Relaxed structures from a DFT study of an interstitial O2 molecule in amorphous In-Ga oxide (In:Ga = 1:1)

They can include metastable forms and reference structures, such as a clean host or a free molecule. Learned potentials proposed many of the starting structures, and made any amorphous part.

A periodic cell (Ga36In36O110, charge -2), relaxed in HSE06:
182
Lattice="13.2129 0 0 0 13.2129 0 0 0 13.2129" pbc="T T T"
O 12.608 7.167 0.243
In 8.286 8.676 0.231
O 5.732 0.106 0.295
Ga 12.881 5.232 0.33
O 2.806 7.674 0.303
O 0.059 3.311 0.432
O 11.682 11.657 0.543
O 11.306 1.344 0.632
In 4.706 1.99 0.599
O 10.025 7.499 0.571
O 8.452 12.441 0.579
O 6.31 3.353 0.72
O 2.739 0.995 0.762
In 9.872 5.43 0.815
Ga 12.724 13.174 0.783
Ga 3.037 5.931 0.863
In 0.069 10.155 1.076
In 3.147 9.495 1.232
O 1.362 5.41 1.426
O 6.995 7.47 1.402
O 12.52 7.999 1.393
O 3.497 3.545 1.616
O 4.758 5.976 1.635
Ga 6.988 0.108 1.671
In 1.641 2.668 1.7
O 9.354 9.777 1.689
O 11.613 4.887 1.791
Ga 2.556 12.64 1.819
O 0.763 12.167 1.855
O 8.394 1.456 1.962
O 3.868 11.401 2.039
In 11.831 2.862 2.146
O 8.33 5.042 2.139
Ga 10.75 8.519 2.128
Ga 9.069 11.543 2.05
O 0.083 1.32 2.213
In 7.36 3.216 2.507
O 5.735 1.335 2.599
Ga 5.555 7.404 2.59
O 1.495 9.462 2.561
O 4.493 8.822 2.666
O 11.97 9.74 2.897
O 7.404 11.976 2.927
O 10.281 12.489 3.087
Ga 4.129 4.204 3.239
Ga 1.138 5.371 3.246
O 10.103 7.334 3.344
O 2.641 0.189 3.543
O 0.556 3.62 3.451
O 5.893 4.146 3.72
In 8.304 6.405 3.653
O 2.936 5.52 3.814
In 4.649 10.594 3.776
In 0.612 0.318 3.916
In 9.348 1.007 3.885
O 10.798 2.476 3.861
O 0.035 6.559 3.988
In 0.503 8.635 4.114
In 4.5 0.953 4.202
O 6.402 7.017 4.202
O 3.412 2.768 4.266
In 11.205 11.021 4.271
O 8.335 2.932 4.479
O 6.361 9.769 4.626
In 11.338 6.425 4.812
O 9.373 10.422 4.843
O 12.838 12.058 4.912
In 7.422 11.559 5.034
O 9.43 5.403 5.085
O 5.232 12.388 5.085
O 2.261 7.66 5.232
O 11.937 8.464 5.32
Ga 0.201 3.374 5.367
Ga 10.062 3.487 5.405
O 8.49 0.036 5.499
O 0.182 1.551 5.512
In 6.675 3.555 5.566
O 11.843 4.404 5.564
Ga 6.447 8.272 5.649
O 3.662 10.341 5.556
Ga 2.748 5.963 5.748
O 1.75 4.285 5.94
O 0.936 9.923 5.931
O 5.151 2.131 6.039
Ga 3.493 3.205 6.056
O 8.257 7.923 6.082
O 4.372 4.919 6.273
Ga 2.551 9.113 6.27
Ga 9.052 9.566 6.41
Ga 0.739 11.655 6.378
O 10.339 1.801 6.5
Ga 4.18 11.816 6.637
O 2.363 12.549 6.682
O 7.636 10.586 6.92
O 7.526 2.188 7.005
O 7.073 5.056 6.974
O 11.018 6.709 7.117
O 5.391 7.691 7.075
Ga 11.868 8.389 7.136
Ga 8.875 0.683 7.234
In 8.906 6.243 7.177
In 12.183 1.198 7.306
O 9.688 4.248 7.36
Ga 5.459 5.871 7.511
O 10.552 9.684 7.489
Ga 5.912 1.296 7.617
O 2.791 2.456 7.584
O 13.054 3.155 7.579
O 2.485 6.102 7.621
O 12.965 12.476 7.646
O 4.48 0.153 7.793
In 11.7 4.742 7.825
Ga 2.724 0.658 8.013
O 2.853 8.692 7.999
O 4.899 10.749 7.971
In 1.617 4.178 8.198
O 10.155 12.817 8.192
O 7.187 13.153 8.151
O 0.036 8.508 8.265
In 8.161 3.422 8.508
Ga 1.486 7.329 8.539
Ga 4.568 9.052 8.61
Ga 10.296 11.086 8.739
O 0.199 5.702 8.834
In 6.819 11.128 8.802
O 8.283 6.951 9.102
O 8.941 1.601 9.225
O 6.043 2.357 9.262
O 5.693 5.455 9.291
O 12.179 1.033 9.539
O 8.742 10.5 9.486
O 1.893 0.424 9.584
O 6.224 9.119 9.593
In 0.119 12.498 9.722
O 2.895 4.392 9.836
O 11.271 4.574 9.849
Ga 10.425 0.846 9.995
O 11.684 10.969 9.961
O 1.172 10.795 10.127
In 7.215 0.767 10.213
O 8.454 4.331 10.29
Ga 7.313 5.841 10.327
In 13.107 9.174 10.319
In 4.799 3.739 10.355
O 1.456 7.632 10.363
In 8.313 8.663 10.36
O 3.819 9.143 10.433
Ga 12.469 5.824 10.519
O 11.744 7.506 10.612
O 6.364 12.197 10.688
O 1.235 2.683 11.248
Ga 10.111 4.108 11.246
O 10.632 2.293 11.36
Ga 1.977 4.317 11.436
Ga 5.52 9.135 11.438
In 2.779 10.739 11.366
O 9.985 12.879 11.354
In 3.087 7.318 11.498
In 2.426 1.011 11.604
O 3.629 12.586 11.579
O 6.256 4.617 11.655
O 4.11 2.356 11.797
O 0.509 5.353 11.792
O 7.834 6.814 11.844
O 9.812 9.192 11.832
O 5.124 7.369 11.854
O 7.733 1.641 11.99
In 12.586 2.148 11.96
O 7.215 9.555 11.998
In 10.831 11.048 11.956
Ga 5.314 12.107 12.212
O 0.311 0.295 12.278
O 3.259 5.274 12.344
O 11.192 5.269 12.318
Ga 11.244 7.981 12.328
O 12.38 9.535 12.311
Ga 7.385 3.366 12.438
O 4.701 10.385 12.597
O 9.058 3.889 12.884
In 9.445 0.919 13.038
In 6.159 6.151 13.138
O 1.841 10.434 13.149

A periodic cell (Ga36In36O108), relaxed in r2SCAN:
180
Lattice="13.2129 0 0 0 13.2129 0 0 0 13.2129" pbc="T T T"
In 5.675 5.822 0.013
O 11.881 11.586 0.009
O 12.942 3.29 0.095
O 2.791 7.891 0.134
O 1.994 10.994 0.135
O 5.797 0.177 0.241
In 8.151 8.393 0.176
Ga 13.008 5.117 0.31
O 8.932 12.08 0.261
In 4.686 2.077 0.514
O 2.778 0.926 0.639
O 6.33 3.578 0.628
Ga 12.657 13.207 0.552
O 11.159 1.111 0.815
O 10.088 7.558 0.77
Ga 2.838 6.248 0.935
In 10.038 5.479 1.001
In 0.012 10.193 0.966
In 3.21 9.611 1.208
O 6.804 7.172 1.268
O 1.22 5.639 1.48
Ga 2.398 12.497 1.522
O 3.53 3.49 1.656
Ga 6.765 0.184 1.791
O 8.309 1.319 1.778
In 11.899 2.796 1.945
O 11.786 4.888 1.934
O 4.478 6.016 1.876
O 8.85 9.608 1.858
O 0.524 12.177 1.882
Ga 8.989 11.43 1.96
O 0.192 1.384 2.06
O 3.816 11.48 2.154
O 8.493 4.952 2.254
Ga 10.301 8.57 2.337
In 2.029 2.307 2.395
In 7.385 3.19 2.421
O 1.385 9.307 2.377
O 5.646 1.443 2.599
Ga 5.561 7.416 2.619
O 4.517 8.862 2.64
O 11.793 9.581 2.564
O 7.385 12.028 2.831
O 10.283 12.245 3.025
Ga 4.18 4.374 3.183
O 2.485 0.386 3.338
Ga 1.049 5.304 3.289
O 0.611 3.547 3.544
O 10.005 7.225 3.513
In 9.399 0.839 3.696
O 10.877 2.305 3.705
O 5.966 4.23 3.663
In 0.352 0.2 3.763
In 4.724 10.619 3.784
O 2.832 5.484 3.876
In 8.229 6.187 3.868
O 0.035 6.574 4.073
In 0.646 8.614 4.149
In 4.404 0.92 4.218
O 3.442 2.819 4.248
O 6.386 7.046 4.236
O 8.351 2.736 4.309
In 11.277 10.751 4.264
O 6.46 9.78 4.547
In 11.359 6.295 4.835
O 9.37 10.321 4.826
In 7.511 11.53 5.041
O 12.782 11.968 4.957
O 5.265 12.417 5.075
Ga 10.203 3.31 5.177
O 9.49 5.135 5.176
O 2.336 7.68 5.234
O 11.974 8.759 5.206
O 0.179 1.43 5.486
Ga 0.27 3.271 5.472
In 6.728 3.445 5.458
O 8.598 13.21 5.452
O 11.89 4.283 5.596
O 3.804 10.321 5.595
Ga 6.515 8.343 5.671
Ga 2.732 5.935 5.77
O 1.079 9.961 5.899
O 5.144 2.103 6.027
O 1.804 4.191 6.049
O 8.325 7.84 6.032
Ga 3.527 3.217 6.103
O 4.393 4.944 6.258
Ga 2.665 9.117 6.295
Ga 9.095 9.498 6.424
Ga 0.777 11.675 6.404
O 10.369 1.898 6.483
Ga 4.227 11.827 6.67
O 2.412 12.595 6.659
O 7.174 5.036 6.788
O 7.548 2.19 6.945
O 7.607 10.436 6.919
O 11.165 6.756 6.952
Ga 11.954 8.478 7.043
O 5.452 7.718 7.07
Ga 8.918 0.747 7.178
In 9.018 6.245 7.221
In 12.198 1.105 7.292
Ga 5.594 5.878 7.382
O 10.585 9.69 7.508
Ga 5.965 1.258 7.618
O 13.13 3.068 7.635
O 2.424 6.116 7.612
O 13.01 12.403 7.747
O 4.524 0.144 7.83
O 2.963 2.508 7.764
O 9.775 4.446 7.892
In 11.785 4.664 7.938
O 2.911 8.707 8.034
O 4.93 10.765 8.02
Ga 2.762 0.663 8.06
O 10.256 12.866 8.125
O 7.278 13.129 8.111
O 0.065 8.579 8.248
In 1.704 4.162 8.385
In 8.023 3.507 8.492
Ga 1.504 7.407 8.506
Ga 4.637 9.052 8.636
Ga 10.379 11.121 8.738
In 6.873 11.113 8.814
O 0.197 5.649 8.872
O 8.993 1.71 9.078
O 5.932 5.348 9.125
O 8.309 6.977 9.059
O 6.142 2.321 9.253
O 8.827 10.541 9.539
O 1.891 0.35 9.595
O 12.188 1.091 9.562
O 6.278 9.109 9.616
Ga 10.404 0.881 9.894
In 0.091 12.483 9.896
O 3.097 4.773 9.96
O 11.623 11.006 10.122
In 7.469 0.691 10.238
In 4.904 3.75 10.18
O 11.672 4.352 10.329
O 1.425 7.574 10.344
O 1.126 10.752 10.348
O 8.449 4.279 10.388
Ga 7.38 5.912 10.353
In 8.405 8.655 10.363
In 13.047 9.152 10.432
O 11.749 7.471 10.526
O 3.854 9.157 10.469
Ga 12.771 5.92 10.649
O 6.452 12.19 10.687
O 1.388 2.832 10.847
O 9.522 12.965 11.05
Ga 10.103 3.977 11.186
O 10.548 2.164 11.414
In 12.665 2.384 11.422
In 3.163 7.24 11.351
In 2.854 10.811 11.399
Ga 5.573 9.12 11.466
O 3.739 12.681 11.471
In 2.393 1.047 11.592
Ga 2.325 4.235 11.592
O 6.276 4.697 11.557
O 8.084 6.918 11.743
O 3.912 2.662 11.8
O 5.217 7.309 11.797
O 0.848 5.41 11.914
O 9.906 9.124 11.893
O 7.702 1.77 12.009
O 7.263 9.596 12.023
In 10.253 11.176 11.961
O 0.292 0.453 12.083
Ga 5.372 12.139 12.17
Ga 7.528 3.546 12.333
Ga 11.23 7.82 12.352
O 3.457 5.367 12.615
O 11.553 5.933 12.635
O 12.737 8.874 12.615
O 4.727 10.421 12.623
O 9.247 4.078 12.865
In 9.391 0.907 12.996
